Relaxed crystal structures

IrBS3 (C2/c), relaxed in r2SCAN:
{"group": "C2/c", "cell": {"a": 10.583, "b": 10.024, "c": 5.8, "beta": 100.88}, "sites": [["Ir", "4e", 0, 0.9076, 0.25], ["Ir", "4e", 0, 0.2785, 0.25], ["B", "8f", 0.3133, 0.0864, 0.1987], ["S", "8f", 0.1155, 0.0947, 0.1345], ["S", "8f", 0.369, 0.2458, 0.3741], ["S", "8f", 0.361, 0.0691, 0.8919]]}

IrBS3 (P-31m), relaxed in r2SCAN:
{"group": "P-31m", "cell": {"a": 5.764, "c": 5.756}, "sites": [["Ir", "2c", "1/3", "2/3", 0], ["B", "2e", 0, 0, 0.1603], ["S", "6k", 0.3232, 0, 0.2327]]}

PtBS3 (P-31m), relaxed in r2SCAN:
{"group": "P-31m", "cell": {"a": 5.707, "c": 6.399}, "sites": [["Pt", "2c", "1/3", "2/3", 0], ["B", "2e", 0, 0, 0.1304], ["S", "6k", 0.3262, 0, 0.2228]]}

CuBS3 (P21/c), relaxed in r2SCAN:
{"group": "P2_1/c", "cell": {"a": 10.067, "b": 6.079, "c": 5.814, "beta": 98.03}, "sites": [["Cu", "4e", 0.1081, 0.2667, 0.3012], ["B", "4e", 0.2152, 0.7141, 0.0439], ["S", "4e", 0.1062, 0.6392, 0.2798], ["S", "4e", 0.3649, 0.8919, 0.1608], ["S", "4e", 0.2818, 0.0502, 0.4254]]}

AgBS3 (P21/c), relaxed in r2SCAN:
{"group": "P2_1/c", "cell": {"a": 10.379, "b": 6.505, "c": 5.884, "beta": 97.29}, "sites": [["Ag", "4e", 0.1197, 0.2685, 0.3109], ["B", "4e", 0.2262, 0.7201, 0.0474], ["S", "4e", 0.1202, 0.6569, 0.2821], ["S", "4e", 0.3703, 0.8907, 0.1603], ["S", "4e", 0.2976, 0.0265, 0.4366]]}

AgBS3 (P21/c), relaxed in PBEsol:
{"group": "P2_1/c", "cell": {"a": 10.228, "b": 6.418, "c": 5.819, "beta": 97.12}, "sites": [["Ag", "4e", 0.1182, 0.2673, 0.3068], ["B", "4e", 0.2264, 0.7188, 0.0476], ["S", "4e", 0.1192, 0.6541, 0.2844], ["S", "4e", 0.3736, 0.8879, 0.1599], ["S", "4e", 0.2978, 0.0307, 0.436]]}

AgBS3 (Cc), relaxed in r2SCAN:
{"group": "Cc", "cell": {"a": 11.981, "b": 6.322, "c": 5.881, "beta": 124.44}, "sites": [["Ag", "4a", 0.096, 0.0177, 0.377], ["B", "4a", 0.227, 0.4718, 0.2505], ["S", "4a", 0.1174, 0.4146, 0.3825], ["S", "4a", 0.376, 0.6629, 0.5019], ["S", "4a", 0.3007, 0.7864, 0.7192]]}

AgBS3 (Pna21), relaxed in r2SCAN:
{"group": "Pna2_1", "cell": {"a": 5.88, "b": 6.318, "c": 9.932}, "sites": [["Ag", "4a", 0.5721, 0.273, 0.096], ["B", "4a", 0.2673, 0.7218, 0.2261], ["S", "4a", 0.5255, 0.6667, 0.1162], ["S", "4a", 0.3459, 0.9149, 0.3733], ["S", "4a", 0.6526, 0.0356, 0.3013]]}
